Relaxed structures: InAs/AlAs0.125Sb0.875 on In0.75Al0.25As(001)

Each layer is strained to the substrate's lattice, and an alloy is one quasirandom cell.

Bulk AlAs0.125Sb0.875, strained in its (001) plane (AlAs0.125Sb0.875), relaxed in r2SCAN+rVV10:
{"group": "C2", "cell": {"a": 11.962, "b": 11.962, "c": 12.435, "beta": 90.0}, "sites": [["Al", "2a", 0, 0.2388, 0], ["Al", "2a", 0, 0.7502, 0], ["Al", "2b", 0, 0.2499, 0.5], ["Al", "2b", 0, 0.7519, 0.5], ["Al", "4c", 0.0006, 0.4989, 0.2481], ["Al", "4c", 0.0059, 0.0062, 0.242], ["Al", "4c", 0.2425, 0.2445, 0.2404], ["Al", "4c", 0.2431, 0.0059, 0.0075], ["Al", "4c", 0.249, 0.999, 0.5018], ["Al", "4c", 0.2499, 0.2502, 0.7501], ["As", "4c", 0.1221, 0.1255, 0.1222], ["Sb", "4c", 0.1227, 0.1244, 0.6275], ["Sb", "4c", 0.1243, 0.8775, 0.3725], ["Sb", "4c", 0.125, 0.3731, 0.8778], ["Sb", "4c", 0.1255, 0.3726, 0.3726], ["Sb", "4c", 0.1256, 0.877, 0.8769], ["Sb", "4c", 0.1275, 0.6255, 0.6274], ["Sb", "4c", 0.1275, 0.6243, 0.1225]]}

A superlattice of the two layers (24 Al, 28 As, 24 In and 20 Sb atoms), relaxed in r2SCAN:
96
Lattice="8.4584 0 0 0 8.4584 0 0 0 37.2538" pbc="T T T"
In 4.226 0.078 0.71
In 4.197 4.141 0.664
In 8.456 0.01 0.812
In 0.03 4.216 0.763
As 6.316 4.208 2.249
As 2.14 0.019 2.315
As 6.313 0.02 2.31
As 2.142 4.206 2.308
In 2.14 6.341 3.846
In 6.315 6.328 3.826
In 2.117 2.113 3.889
In 6.339 2.131 3.867
As 4.234 2.118 5.436
As 8.452 2.118 5.426
As 4.233 6.339 5.426
As 8.452 6.339 5.376
In 4.229 4.23 6.988
In 8.457 4.242 6.968
In 8.456 8.445 6.963
In 4.231 8.456 6.984
As 2.109 4.232 8.535
As 6.348 4.232 8.534
As 2.109 8.455 8.535
As 6.349 8.455 8.534
In 2.113 2.117 10.095
In 6.346 2.115 10.089
In 2.114 6.341 10.099
In 6.345 6.343 10.093
As 4.234 2.121 11.654
As 8.454 2.121 11.653
As 4.234 6.338 11.653
As 8.454 6.338 11.653
In 8.457 0 13.197
In 4.247 4.233 13.227
In 8.443 4.23 13.221
In 4.232 8.455 13.203
As 2.111 8.453 14.749
As 2.112 4.236 14.757
As 6.349 4.236 14.819
As 6.349 8.454 14.76
In 2.115 2.113 16.293
In 6.347 2.085 16.343
In 2.101 6.347 16.315
In 6.358 6.377 16.364
As 0.028 2.091 17.898
As 4.206 2.093 17.889
As 4.206 6.371 17.898
As 0.026 6.368 17.951
Al 0.012 4.204 19.208
Al 4.219 4.23 19.164
Al 0.105 0.029 19.3
Al 4.134 0.005 19.259
As 2.141 0.033 20.754
Sb 6.328 0.026 20.754
Sb 2.137 4.211 20.768
Sb 6.324 4.199 20.751
Al 2.126 6.457 22.184
Al 2.213 2.017 22.284
Al 6.341 6.344 22.276
Al 6.232 2.109 22.376
Sb 0.016 2.099 23.805
As 4.201 2.094 23.81
Sb 0.028 6.36 23.804
Sb 4.208 6.356 23.813
Al 4.227 0.101 25.298
Al 4.212 4.121 25.278
Al -0.001 0.003 25.394
Al 0.016 4.227 25.37
Sb 2.139 0.014 26.924
Sb 6.318 0.016 26.923
Sb 2.139 4.213 26.924
Sb 6.32 4.214 26.922
Al 2.117 2.114 28.512
Al 6.344 2.1 28.532
Al 2.131 6.343 28.492
Al 6.327 6.359 28.511
Sb 0.016 2.092 30.098
Sb 4.216 2.093 30.102
Sb 0.015 6.367 30.099
Sb 4.215 6.369 30.102
Al 4.227 4.231 31.635
Al 0.107 0.017 31.742
Al 4.13 0.002 31.726
Al 0.003 4.215 31.653
As 2.133 0.03 33.21
Sb 6.335 0.022 33.212
Sb 2.128 4.213 33.222
Sb 6.33 4.2 33.223
Al 2.115 6.46 34.645
Al 2.211 2.014 34.745
Al 6.227 2.102 34.847
Al 6.352 6.346 34.751
Sb 0.017 2.089 36.248
As 4.193 2.085 36.244
Sb 4.203 6.362 36.248
Sb 0.034 6.367 36.266
